Relaxed structures: Fd-3m PrMg2(100) on P-4m2 Ga2AsP(001) [zincblende (100)]

4 cells of PrMg2(100) on 10 of Ga2AsP(001), with [011] along [1-30]; the film is strained by +0.7% and +0.7% in the plane and −0.3% along its normal. The learned potential PET-MAD placed the film on the substrate, for up to three pairs of terminations. DFT then relaxed up to 6 Å on each side of the interface, with the rest of the substrate held and the rest of the film rigid, and the same atoms of each slab alone.

The interface (40 As, 80 Ga, 48 Mg, 40 P and 24 Pr atoms), relaxed in r2SCAN+rVV10:
232
Lattice="-3.9122 11.7367 0 -11.7367 -3.9122 0 0 0 48" pbc="T T F"
Ga -5.868 0.003 7.432
Ga -9.781 3.915 7.432
Ga -1.956 3.915 7.432
Ga -13.693 7.827 7.432
Ga -5.868 7.827 7.432
As -11.417 0.006 7.545
As -3.592 0.006 7.545
As -7.504 3.918 7.545
As -11.417 7.83 7.545
As -3.592 7.83 7.545
As -8.146 0.004 7.55
As -0.322 0.004 7.55
As -12.058 3.916 7.55
As -4.234 3.916 7.55
As -8.146 7.828 7.55
Ga -11.738 -1.951 9.073
Ga -7.823 -1.952 9.076
Ga -11.735 1.96 9.076
Ga -7.826 1.961 9.073
Ga -3.911 1.96 9.076
Ga -11.738 5.873 9.073
Ga -7.823 5.872 9.076
Ga -3.913 5.873 9.073
Ga -7.826 9.785 9.073
Ga -3.911 9.784 9.076
P -5.866 -1.949 10.45
P -9.778 1.963 10.45
P -1.954 1.963 10.45
P -13.69 5.875 10.45
P -5.866 5.875 10.45
P -9.781 -1.963 10.45
P -5.869 1.95 10.45
P -9.781 5.862 10.45
P -1.957 5.862 10.45
P -5.869 9.774 10.45
Ga -9.781 0 11.781
Ga -5.868 0 11.781
Ga -1.956 0 11.781
Ga -13.693 3.912 11.781
Ga -9.781 3.912 11.781
Ga -5.868 3.912 11.781
Ga -1.956 3.912 11.781
Ga -13.693 7.824 11.781
Ga -9.781 7.824 11.781
Ga -5.868 7.824 11.781
As -11.737 0 13.22
As -7.824 0 13.22
As -3.912 0 13.22
As 0 0 13.22
As -11.737 3.912 13.22
As -7.824 3.912 13.22
As -3.912 3.912 13.22
As -11.737 7.824 13.22
As -7.824 7.824 13.22
As -3.912 7.824 13.22
Ga -11.737 -1.956 14.659
Ga -7.824 -1.956 14.659
Ga -11.737 1.956 14.659
Ga -7.824 1.956 14.659
Ga -3.912 1.956 14.659
Ga -11.737 5.868 14.659
Ga -7.824 5.868 14.659
Ga -3.912 5.868 14.659
Ga -7.824 9.781 14.659
Ga -3.912 9.781 14.659
P -9.781 -1.956 16
P -5.868 -1.956 16
P -9.781 1.956 16
P -5.868 1.956 16
P -1.956 1.956 16
P -13.693 5.868 16
P -9.781 5.868 16
P -5.868 5.868 16
P -1.956 5.868 16
P -5.868 9.781 16
Ga -9.781 0 17.342
Ga -5.868 0 17.342
Ga -1.956 0 17.342
Ga -13.693 3.912 17.342
Ga -9.781 3.912 17.342
Ga -5.868 3.912 17.342
Ga -1.956 3.912 17.342
Ga -13.693 7.824 17.342
Ga -9.781 7.824 17.342
Ga -5.868 7.824 17.342
As -11.737 0 18.781
As -7.824 0 18.781
As -3.912 0 18.781
As 0 0 18.781
As -11.737 3.912 18.781
As -7.824 3.912 18.781
As -3.912 3.912 18.781
As -11.737 7.824 18.781
As -7.824 7.824 18.781
As -3.912 7.824 18.781
Ga -11.737 -1.956 20.22
Ga -7.824 -1.956 20.22
Ga -11.737 1.956 20.22
Ga -7.824 1.956 20.22
Ga -3.912 1.956 20.22
Ga -11.737 5.868 20.22
Ga -7.824 5.868 20.22
Ga -3.912 5.868 20.22
Ga -7.824 9.781 20.22
Ga -3.912 9.781 20.22
P -9.781 -1.956 21.562
P -5.868 -1.956 21.562
P -9.781 1.956 21.562
P -5.868 1.956 21.562
P -1.956 1.956 21.562
P -13.693 5.868 21.562
P -9.781 5.868 21.562
P -5.868 5.868 21.562
P -1.956 5.868 21.562
P -5.868 9.781 21.562
Ga -9.797 -0.003 22.898
Ga -5.863 -0.024 22.914
Ga -1.902 0.036 22.916
Ga -13.673 3.9 22.913
Ga -9.789 3.913 22.912
Ga -5.903 3.911 22.918
Ga -2.017 3.91 22.886
Ga -13.737 7.848 22.912
Ga -9.797 7.833 22.894
Ga -5.789 7.804 22.856
As -7.748 7.822 24.201
As -7.852 -0.094 24.338
As -3.859 0.034 24.295
As -11.8 0.103 24.278
As -11.784 7.823 24.307
As -3.954 3.8 24.365
As -11.734 3.911 24.363
As -7.858 3.868 24.383
As -3.883 7.759 24.382
As -11.72 -3.746 24.466
Ga -7.427 9.754 25.589
Ga -11.858 5.894 25.739
Ga -7.871 5.954 25.669
Ga -3.862 9.799 25.707
Ga -7.711 -2.051 25.84
Ga -7.838 1.823 25.773
Ga -11.722 1.974 25.835
Ga -3.897 5.693 25.816
Ga -11.867 -1.593 25.947
Ga -4.059 1.868 25.899
P -5.53 -1.81 26.624
P -9.879 6.028 26.966
P -9.765 1.555 27.161
P -13.714 5.809 27.227
P -5.996 5.965 27.175
P -5.728 9.765 27.245
P -13.556 1.798 27.319
P -6.019 1.913 27.307
P -2.225 1.971 27.338
Ga -10.301 -0.708 27.917
Pr -11.585 -3.611 28.032
Ga -9.732 8.089 27.962
P -8.659 -2.529 28.073
Pr -8.489 3.948 28.184
Pr -3.875 7.623 28.189
Ga -5.381 4.063 28.32
Ga -12.51 3.787 28.41
Ga -3.033 -0.041 28.5
Pr -6.518 -0.646 28.892
Mg -12.267 0.614 29.506
Mg -3.219 3.06 29.55
Mg -9.399 1.37 29.921
Mg -13.867 6.029 29.922
Mg -11.292 7.457 29.997
Mg -5.528 9.688 29.955
Mg -6.175 2.337 30.106
Mg -8.189 8.426 30.119
Pr -5.902 5.711 30.783
Pr -9.734 -1.862 30.876
Pr -11.59 3.904 31.209
Pr -3.824 0.006 31.354
Mg -2.426 5.335 31.9
Mg -3.434 8.213 31.897
Mg -1.384 2.48 31.972
Mg -8.264 3.415 31.967
Mg -9.188 6.334 32.044
Mg -4.211 11.318 31.953
Mg -7.339 0.48 32.099
Mg -10.226 9.321 32.125
Pr -12.625 6.836 33.035
Pr -10.767 0.977 33.068
Pr -4.764 2.921 33.147
Pr -6.734 8.756 33.083
Mg -11.174 -2.462 34.223
Mg -8.24 -1.484 34.223
Mg -5.306 -0.506 34.223
Mg -2.372 0.472 34.223
Mg -13.13 3.407 34.223
Mg -10.196 4.385 34.223
Mg -7.262 5.363 34.223
Mg -4.328 6.341 34.223
Pr -7.751 1.94 35.306
Pr -1.883 3.896 35.306
Pr -9.707 7.808 35.306
Pr -3.839 9.764 35.306
Mg -10.196 -0.505 36.386
Mg -4.328 1.451 36.386
Mg -11.172 2.432 36.386
Mg -5.304 4.388 36.386
Mg -12.152 5.363 36.386
Mg -6.284 7.319 36.386
Mg -13.128 8.3 36.386
Mg -7.26 10.257 36.386
Pr -6.776 -0.99 37.591
Pr -0.908 0.966 37.591
Pr -8.732 4.878 37.591
Pr -2.864 6.834 37.591
Mg -12.135 0.483 38.55
Mg -9.238 1.449 38.554
Mg -6.266 2.439 38.55
Mg -3.369 3.405 38.554
Mg -14.091 6.351 38.55
Mg -11.194 7.317 38.554
Mg -8.223 8.307 38.55
Mg -5.326 9.273 38.554
Pr -9.704 -1.961 39.571
Pr -3.835 -0.005 39.571
Pr -11.66 3.908 39.571
Pr -5.791 5.864 39.571
Mg -7.256 0.467 40.609
Mg -1.388 2.423 40.609
Mg -8.24 3.424 40.608
Mg -2.372 5.38 40.608
Mg -9.213 6.335 40.609
Mg -3.344 8.292 40.609
Mg -10.197 9.292 40.608
Mg -4.328 11.248 40.608

The strained slab of Fd-3m PrMg2(100) alone (48 Mg and 24 Pr atoms), relaxed in r2SCAN+rVV10:
72
Lattice="-3.9122 11.7367 0 -11.7367 -3.9122 0 0 0 25.6" pbc="T T F"
Pr -6.79 -1.004 7.087
Pr -0.857 0.971 7.084
Pr -8.702 4.877 7.084
Pr -2.857 6.828 7.087
Mg -12.096 0.492 7.825
Mg -9.248 1.441 7.823
Mg -6.227 2.435 7.824
Mg -3.373 3.388 7.822
Mg -14.049 6.348 7.826
Mg -11.199 7.3 7.824
Mg -8.187 8.316 7.824
Mg -5.332 9.266 7.823
Pr -9.694 -1.976 8.936
Pr -3.826 -0.02 8.933
Pr -11.652 3.892 8.932
Pr -5.781 5.845 8.937
Mg -7.255 0.462 10.009
Mg -1.371 2.424 10.007
Mg -8.224 3.416 10.008
Mg -2.368 5.368 10.009
Mg -9.197 6.335 10.006
Mg -3.342 8.287 10.009
Mg -10.194 9.28 10.009
Mg -4.311 11.242 10.008
Pr -10.676 0.976 11.082
Pr -4.802 2.911 11.078
Pr -12.625 6.822 11.082
Pr -6.765 8.802 11.076
Mg -11.162 -2.461 12.176
Mg -8.228 -1.482 12.176
Mg -5.294 -0.504 12.176
Mg -2.36 0.474 12.176
Mg -13.119 3.408 12.176
Mg -10.184 4.386 12.176
Mg -7.25 5.364 12.176
Mg -4.316 6.342 12.176
Pr -7.739 1.941 13.259
Pr -1.871 3.897 13.259
Pr -9.695 7.809 13.259
Pr -3.827 9.765 13.259
Mg -10.184 -0.504 14.339
Mg -4.316 1.452 14.339
Mg -11.16 2.433 14.338
Mg -5.292 4.389 14.338
Mg -12.14 5.365 14.339
Mg -6.272 7.321 14.339
Mg -13.116 8.302 14.338
Mg -7.248 10.258 14.338
Pr -6.765 -0.989 15.544
Pr -0.896 0.967 15.544
Pr -8.721 4.879 15.544
Pr -2.853 6.835 15.544
Mg -12.123 0.484 16.503
Mg -9.226 1.45 16.506
Mg -6.255 2.44 16.503
Mg -3.358 3.406 16.506
Mg -14.079 6.352 16.503
Mg -11.182 7.318 16.506
Mg -8.211 8.309 16.503
Mg -5.314 9.274 16.506
Pr -9.692 -1.96 17.524
Pr -3.823 -0.003 17.524
Pr -11.648 3.909 17.524
Pr -5.779 5.865 17.524
Mg -7.245 0.468 18.562
Mg -1.376 2.424 18.562
Mg -8.229 3.425 18.561
Mg -2.36 5.381 18.561
Mg -9.201 6.337 18.562
Mg -3.332 8.293 18.562
Mg -10.185 9.293 18.561
Mg -4.316 11.249 18.561

The interface (40 As, 80 Ga, 48 Mg, 40 P and 24 Pr atoms), relaxed in r2SCAN+rVV10:
232
Lattice="-3.9122 11.7367 0 -11.7367 -3.9122 0 0 0 48" pbc="T T F"
Ga -7.827 -1.956 7.079
Ga -11.739 1.956 7.079
Ga -3.915 1.956 7.079
Ga -7.827 5.868 7.079
Ga -3.915 9.78 7.079
P -10.009 -1.953 7.195
P -9.558 1.958 7.193
P -6.097 1.96 7.195
P -1.734 1.958 7.193
P -13.47 5.87 7.193
P -10.009 5.872 7.195
P -5.646 5.87 7.193
P -2.185 5.872 7.195
P -9.558 9.783 7.193
P -6.097 9.784 7.195
Ga -9.785 0.001 8.624
Ga -5.87 0.002 8.621
Ga -1.961 0.001 8.624
Ga -13.697 3.914 8.624
Ga -9.782 3.914 8.621
Ga -5.873 3.914 8.624
Ga -1.958 3.914 8.621
Ga -13.694 7.826 8.621
Ga -9.785 7.826 8.624
Ga -5.87 7.826 8.621
As -11.739 -0.002 10.085
As -7.828 0.003 10.084
As -3.914 -0.002 10.085
As -0.003 0.002 10.084
As -11.74 3.915 10.084
As -7.827 3.91 10.085
As -3.916 3.915 10.084
As -11.739 7.822 10.085
As -7.828 7.827 10.084
As -3.914 7.822 10.085
Ga -11.737 -1.956 11.509
Ga -7.824 -1.956 11.509
Ga -11.737 1.956 11.509
Ga -7.824 1.956 11.509
Ga -3.912 1.956 11.509
Ga -11.737 5.868 11.509
Ga -7.824 5.868 11.509
Ga -3.912 5.868 11.509
Ga -7.824 9.781 11.509
Ga -3.912 9.781 11.509
P -9.781 -1.956 12.85
P -5.868 -1.956 12.85
P -9.781 1.956 12.85
P -5.868 1.956 12.85
P -1.956 1.956 12.85
P -13.693 5.868 12.85
P -9.781 5.868 12.85
P -5.868 5.868 12.85
P -1.956 5.868 12.85
P -5.868 9.781 12.85
Ga -9.781 0 14.192
Ga -5.868 0 14.192
Ga -1.956 0 14.192
Ga -13.693 3.912 14.192
Ga -9.781 3.912 14.192
Ga -5.868 3.912 14.192
Ga -1.956 3.912 14.192
Ga -13.693 7.824 14.192
Ga -9.781 7.824 14.192
Ga -5.868 7.824 14.192
As -11.737 0 15.631
As -7.824 0 15.631
As -3.912 0 15.631
As 0 0 15.631
As -11.737 3.912 15.631
As -7.824 3.912 15.631
As -3.912 3.912 15.631
As -11.737 7.824 15.631
As -7.824 7.824 15.631
As -3.912 7.824 15.631
Ga -11.737 -1.956 17.07
Ga -7.824 -1.956 17.07
Ga -11.737 1.956 17.07
Ga -7.824 1.956 17.07
Ga -3.912 1.956 17.07
Ga -11.737 5.868 17.07
Ga -7.824 5.868 17.07
Ga -3.912 5.868 17.07
Ga -7.824 9.781 17.07
Ga -3.912 9.781 17.07
P -9.781 -1.956 18.412
P -5.868 -1.956 18.412
P -9.781 1.956 18.412
P -5.868 1.956 18.412
P -1.956 1.956 18.412
P -13.693 5.868 18.412
P -9.781 5.868 18.412
P -5.868 5.868 18.412
P -1.956 5.868 18.412
P -5.868 9.781 18.412
Ga -9.781 0 19.753
Ga -5.868 0 19.753
Ga -1.956 0 19.753
Ga -13.693 3.912 19.753
Ga -9.781 3.912 19.753
Ga -5.868 3.912 19.753
Ga -1.956 3.912 19.753
Ga -13.693 7.824 19.753
Ga -9.781 7.824 19.753
Ga -5.868 7.824 19.753
As -11.737 0 21.192
As -7.824 0 21.192
As -3.912 0 21.192
As 0 0 21.192
As -11.737 3.912 21.192
As -7.824 3.912 21.192
As -3.912 3.912 21.192
As -11.737 7.824 21.192
As -7.824 7.824 21.192
As -3.912 7.824 21.192
Ga -11.711 -1.947 22.624
Ga -7.839 1.945 22.617
Ga -11.741 1.958 22.632
Ga -3.899 1.956 22.638
Ga -11.721 5.878 22.63
Ga -7.825 5.873 22.591
Ga -3.876 5.861 22.619
Ga -7.819 9.787 22.646
Ga -3.931 9.781 22.622
Ga -7.832 -1.956 22.651
P -5.886 1.906 23.938
P -13.706 5.899 23.932
P -9.74 5.911 23.947
P -5.864 5.853 23.886
P -5.866 -1.957 23.993
P -9.791 -1.882 24.014
P -13.68 1.958 23.991
P -9.785 1.958 23.967
P -1.913 2.003 23.971
P -5.862 9.742 24.009
Ga -9.77 3.943 25.24
Ga -5.902 3.889 25.175
Ga -5.941 -0.005 25.346
Ga -1.857 0.042 25.258
Ga -13.765 3.96 25.276
Ga -5.934 7.706 25.331
Ga -13.717 7.848 25.261
Ga -9.646 7.836 25.348
Ga -9.819 0.085 25.426
Ga -1.838 3.935 25.389
As -11.761 3.918 26.597
As -3.964 3.868 26.644
As -3.89 -0.026 26.71
As -7.793 3.966 26.719
As -11.68 7.829 26.718
As -3.946 7.898 26.782
As -7.875 0.031 26.945
As -15.576 7.729 26.86
As -7.762 7.817 26.991
As -11.677 0.142 27.147
Mg -1.254 1.844 28.013
Pr -5.859 9.891 28.039
Mg -9.139 5.754 28.08
Ga -4.15 1.946 28.201
Ga -12.028 5.863 28.167
Pr -9.565 -2.179 28.34
Ga -7.83 2.172 28.349
Pr -5.681 5.701 28.277
Mg -2.268 4.793 28.421
Mg -5.75 -0.689 28.505
Ga -3.016 7.293 28.991
Ga -10.591 8.525 29.023
Pr -11.324 2.906 29.203
Mg -7.936 7.685 30.171
Mg -5.857 1.718 30.343
Mg -13.792 5.613 30.267
Mg -11.816 -0.35 30.36
Mg -8.726 0.596 30.401
Mg -2.864 2.566 30.501
Mg -10.648 6.306 30.548
Mg -4.87 8.344 30.673
Pr -8.246 3.957 31.266
Pr -0.536 0.154 31.543
Pr -2.542 5.966 31.536
Pr -6.424 -1.861 31.564
Mg -9.814 -1.353 32.425
Mg -10.772 1.61 32.499
Mg -4.945 3.587 32.513
Mg -11.796 4.499 32.528
Mg -6.029 6.429 32.487
Mg -12.76 7.484 32.466
Mg -6.908 9.45 32.487
Mg -3.974 0.639 32.554
Pr -7.349 1.186 33.576
Pr -1.5 3.065 33.619
Pr -3.396 9.047 33.599
Pr -9.371 6.949 33.669
Mg -10.808 -3.284 34.696
Mg -7.874 -2.306 34.696
Mg -4.94 -1.328 34.696
Mg -2.006 -0.35 34.696
Mg -12.764 2.584 34.696
Mg -9.83 3.562 34.696
Mg -6.896 4.54 34.696
Mg -3.962 5.518 34.696
Pr -10.321 0.146 35.752
Pr -4.453 2.102 35.752
Pr -12.277 6.014 35.752
Pr -6.409 7.97 35.752
Mg -6.896 -0.35 36.853
Mg -1.027 1.606 36.853
Mg -7.87 2.58 36.863
Mg -2.002 4.537 36.863
Mg -8.852 5.518 36.853
Mg -2.983 7.474 36.853
Mg -9.826 8.449 36.863
Mg -3.958 10.405 36.863
Pr -9.355 -2.765 37.992
Pr -3.486 -0.809 37.992
Pr -11.311 3.103 37.992
Pr -5.442 5.059 37.992
Mg -11.776 -0.358 39.057
Mg -8.849 0.615 39.055
Mg -5.907 1.598 39.057
Mg -2.981 2.571 39.055
Mg -13.732 5.51 39.057
Mg -10.806 6.484 39.055
Mg -7.864 7.466 39.057
Mg -4.937 8.44 39.055
Pr -6.391 -1.83 39.972
Pr -0.523 0.126 39.972
Pr -8.348 4.038 39.972
Pr -2.479 5.994 39.972
Mg -9.723 -1.625 40.982
Mg -3.854 0.331 40.982
Mg -11.679 4.244 40.982
Mg -5.811 6.2 40.982

The strained slab of Fd-3m PrMg2(100) alone (48 Mg and 24 Pr atoms), relaxed in r2SCAN+rVV10:
72
Lattice="-3.9122 11.7367 0 -11.7367 -3.9122 0 0 0 25.6" pbc="T T F"
Mg -6.679 -0.846 6.537
Mg -0.985 1.629 6.484
Mg -2.014 4.72 6.492
Mg -8.662 5.107 6.53
Pr -9.415 -2.732 7.598
Pr -3.36 -0.714 7.598
Pr -11.335 3.097 7.588
Pr -5.321 5.104 7.589
Mg -8.792 0.698 8.429
Mg -5.915 1.657 8.429
Mg -13.746 5.578 8.425
Mg -10.783 6.586 8.373
Mg -7.854 7.563 8.376
Mg -4.879 8.535 8.423
Mg -11.724 -0.264 8.506
Mg -2.992 2.648 8.506
Pr -6.38 -1.739 9.542
Pr -0.505 0.194 9.548
Pr -8.336 4.129 9.551
Pr -2.469 6.089 9.551
Mg -10.77 1.693 10.647
Mg -4.927 3.641 10.647
Mg -11.757 4.616 10.624
Mg -5.891 6.572 10.625
Mg -12.735 7.552 10.629
Mg -6.87 9.507 10.63
Mg -9.796 -1.255 10.655
Mg -3.938 0.698 10.655
Pr -7.365 1.223 11.738
Pr -1.493 3.166 11.729
Pr -9.316 7.077 11.703
Pr -3.448 9.033 11.711
Mg -10.779 -3.208 12.809
Mg -7.844 -2.23 12.809
Mg -4.91 -1.252 12.809
Mg -1.976 -0.274 12.809
Mg -12.735 2.66 12.809
Mg -9.8 3.638 12.809
Mg -6.866 4.616 12.809
Mg -3.932 5.594 12.809
Pr -10.291 0.222 13.864
Pr -4.423 2.178 13.864
Pr -12.248 6.09 13.864
Pr -6.379 8.046 13.864
Mg -6.866 -0.274 14.966
Mg -0.998 1.682 14.966
Mg -7.841 2.656 14.976
Mg -1.972 4.612 14.976
Mg -8.822 5.594 14.966
Mg -2.954 7.551 14.966
Mg -9.797 8.525 14.976
Mg -3.928 10.481 14.976
Pr -9.325 -2.689 16.105
Pr -3.457 -0.733 16.105
Pr -11.281 3.179 16.105
Pr -5.413 5.135 16.105
Mg -11.746 -0.282 17.17
Mg -8.82 0.691 17.168
Mg -5.878 1.674 17.17
Mg -2.951 2.647 17.168
Mg -13.702 5.586 17.17
Mg -10.776 6.559 17.168
Mg -7.834 7.543 17.17
Mg -4.908 8.516 17.168
Pr -6.362 -1.754 18.084
Pr -0.493 0.202 18.084
Pr -8.318 4.114 18.084
Pr -2.45 6.07 18.084
Mg -9.693 -1.549 19.095
Mg -3.825 0.407 19.095
Mg -11.649 4.32 19.095
Mg -5.781 6.276 19.095

The interface (40 As, 80 Ga, 48 Mg, 40 P and 24 Pr atoms), relaxed in r2SCAN+rVV10:
232
Lattice="-3.9122 11.7367 0 -11.7367 -3.9122 0 0 0 48" pbc="T T F"
Ga -5.868 0.003 7.076
Ga -9.781 3.915 7.076
Ga -1.956 3.915 7.076
Ga -13.693 7.827 7.076
Ga -5.868 7.827 7.076
As -11.417 0.006 7.189
As -8.146 0.004 7.195
As -3.592 0.006 7.189
As -0.322 0.004 7.195
As -12.058 3.916 7.195
As -7.504 3.918 7.189
As -4.234 3.916 7.195
As -11.417 7.83 7.189
As -8.146 7.828 7.195
As -3.592 7.83 7.189
Ga -11.738 -1.951 8.718
Ga -7.823 -1.952 8.721
Ga -11.735 1.96 8.721
Ga -7.826 1.961 8.718
Ga -3.911 1.96 8.721
Ga -11.738 5.873 8.718
Ga -7.823 5.872 8.721
Ga -3.913 5.873 8.718
Ga -7.826 9.785 8.718
Ga -3.911 9.784 8.721
P -9.781 -1.963 10.095
P -5.866 -1.949 10.094
P -5.869 1.95 10.095
P -9.778 1.963 10.094
P -1.954 1.963 10.094
P -13.69 5.875 10.094
P -9.781 5.862 10.095
P -5.866 5.875 10.094
P -1.957 5.862 10.095
P -5.869 9.774 10.095
Ga -9.781 0 11.425
Ga -5.868 0 11.425
Ga -1.956 0 11.425
Ga -13.693 3.912 11.425
Ga -9.781 3.912 11.425
Ga -5.868 3.912 11.425
Ga -1.956 3.912 11.425
Ga -13.693 7.824 11.425
Ga -9.781 7.824 11.425
Ga -5.868 7.824 11.425
As -11.737 0 12.864
As -7.824 0 12.864
As -3.912 0 12.864
As 0 0 12.864
As -11.737 3.912 12.864
As -7.824 3.912 12.864
As -3.912 3.912 12.864
As -11.737 7.824 12.864
As -7.824 7.824 12.864
As -3.912 7.824 12.864
Ga -11.737 -1.956 14.303
Ga -7.824 -1.956 14.303
Ga -11.737 1.956 14.303
Ga -7.824 1.956 14.303
Ga -3.912 1.956 14.303
Ga -11.737 5.868 14.303
Ga -7.824 5.868 14.303
Ga -3.912 5.868 14.303
Ga -7.824 9.781 14.303
Ga -3.912 9.781 14.303
P -9.781 -1.956 15.645
P -5.868 -1.956 15.645
P -9.781 1.956 15.645
P -5.868 1.956 15.645
P -1.956 1.956 15.645
P -13.693 5.868 15.645
P -9.781 5.868 15.645
P -5.868 5.868 15.645
P -1.956 5.868 15.645
P -5.868 9.781 15.645
Ga -9.781 0 16.987
Ga -5.868 0 16.987
Ga -1.956 0 16.987
Ga -13.693 3.912 16.987
Ga -9.781 3.912 16.987
Ga -5.868 3.912 16.987
Ga -1.956 3.912 16.987
Ga -13.693 7.824 16.987
Ga -9.781 7.824 16.987
Ga -5.868 7.824 16.987
As -11.737 0 18.426
As -7.824 0 18.426
As -3.912 0 18.426
As 0 0 18.426
As -11.737 3.912 18.426
As -7.824 3.912 18.426
As -3.912 3.912 18.426
As -11.737 7.824 18.426
As -7.824 7.824 18.426
As -3.912 7.824 18.426
Ga -11.737 -1.956 19.865
Ga -7.824 -1.956 19.865
Ga -11.737 1.956 19.865
Ga -7.824 1.956 19.865
Ga -3.912 1.956 19.865
Ga -11.737 5.868 19.865
Ga -7.824 5.868 19.865
Ga -3.912 5.868 19.865
Ga -7.824 9.781 19.865
Ga -3.912 9.781 19.865
P -9.781 -1.956 21.206
P -5.868 -1.956 21.206
P -9.781 1.956 21.206
P -5.868 1.956 21.206
P -1.956 1.956 21.206
P -13.693 5.868 21.206
P -9.781 5.868 21.206
P -5.868 5.868 21.206
P -1.956 5.868 21.206
P -5.868 9.781 21.206
Ga -5.863 -0.003 22.546
Ga -13.681 3.914 22.549
Ga -9.778 3.905 22.543
Ga -5.866 3.912 22.536
Ga -13.703 7.823 22.531
Ga -9.801 7.833 22.542
Ga -5.83 7.831 22.529
Ga -9.767 0.001 22.552
Ga -1.947 -0.002 22.582
Ga -1.928 3.91 22.553
As -7.796 7.886 23.913
As -11.711 -0.048 24
As -7.805 -0.009 23.984
As -3.93 0.062 24.017
As -11.732 3.891 23.985
As -7.812 3.89 23.964
As -3.904 3.919 23.971
As -15.614 7.784 24.012
As -11.767 7.802 23.967
As -3.893 7.858 24.008
Ga -7.89 5.912 25.278
Ga -7.889 -1.981 25.398
Ga -11.71 1.922 25.415
Ga -7.767 1.941 25.433
Ga -11.725 5.85 25.416
Ga -3.854 5.877 25.382
Ga -7.816 9.804 25.402
Ga -11.708 -2.01 25.463
Ga -3.922 2.035 25.49
Ga -3.777 9.771 25.524
P -9.759 6.042 26.633
P -5.941 6.06 26.659
P -9.781 9.623 26.742
P -1.946 1.944 26.762
P -9.727 1.953 26.766
P -1.91 5.678 26.821
P -5.834 9.998 26.832
P -9.8 -2.118 26.873
P -5.881 2.164 26.881
P -13.527 5.721 26.939
Mg -4.99 -0.086 27.933
Ga -10.164 0 27.983
Mg -9.689 4.087 28.092
Ga -6.239 8.027 28.067
Ga -6.484 4.346 28.223
Mg -7.791 -1.568 28.347
Ga -13.287 3.628 28.336
Ga -2.053 0.226 28.414
Mg -3.992 6.216 28.374
Pr -1.578 3.684 28.932
Pr -9.368 7.664 28.851
Pr -3.661 9.806 28.971
Pr -7.594 1.744 29.172
Mg -10.952 2.226 30.211
Mg -11.796 5.099 30.244
Mg -12.789 8.095 30.267
Mg -7.042 10.068 30.282
Mg -4.019 1.159 30.408
Mg -4.86 4.212 30.449
Mg -9.912 -0.784 30.495
Mg -5.94 7.081 30.524
Pr -8.294 4.635 31.257
Pr -6.5 -1.238 31.436
Pr -2.507 6.688 31.363
Pr -0.682 0.72 31.452
Mg -13.806 6.129 32.391
Mg -10.827 7.043 32.394
Mg -11.891 0.287 32.462
Mg -8.918 1.275 32.482
Mg -5.992 2.208 32.464
Mg -3.018 3.166 32.471
Mg -7.973 8.068 32.464
Mg -4.987 9.117 32.476
Pr -9.436 -2.177 33.539
Pr -3.541 -0.279 33.647
Pr -11.349 3.639 33.623
Pr -5.525 5.657 33.619
Mg -6.961 0.257 34.649
Mg -1.092 2.213 34.649
Mg -7.939 3.191 34.649
Mg -2.07 5.147 34.649
Mg -8.917 6.125 34.649
Mg -3.048 8.082 34.649
Mg -9.895 9.06 34.649
Mg -4.027 11.016 34.649
Pr -10.39 0.744 35.704
Pr -4.522 2.7 35.704
Pr -12.347 6.612 35.704
Pr -6.478 8.568 35.704
Mg -10.868 -2.678 36.816
Mg -7.939 -1.699 36.806
Mg -4.999 -0.721 36.816
Mg -2.07 0.257 36.806
Mg -12.824 3.191 36.816
Mg -9.895 4.169 36.806
Mg -6.955 5.147 36.816
Mg -4.026 6.125 36.806
Pr -7.482 1.717 37.945
Pr -1.613 3.673 37.945
Pr -9.438 7.586 37.945
Pr -3.57 9.542 37.945
Mg -9.883 -0.715 39.008
Mg -4.014 1.241 39.008
Mg -10.86 2.21 39.01
Mg -4.992 4.166 39.01
Mg -11.839 5.153 39.008
Mg -5.971 7.109 39.008
Mg -12.816 8.078 39.01
Mg -6.948 10.034 39.01
Pr -6.452 -1.214 39.924
Pr -0.584 0.742 39.924
Pr -8.408 4.654 39.924
Pr -2.54 6.61 39.924
Mg -8.615 1.327 40.935
Mg -2.747 3.283 40.935
Mg -10.571 7.196 40.935
Mg -4.703 9.152 40.935
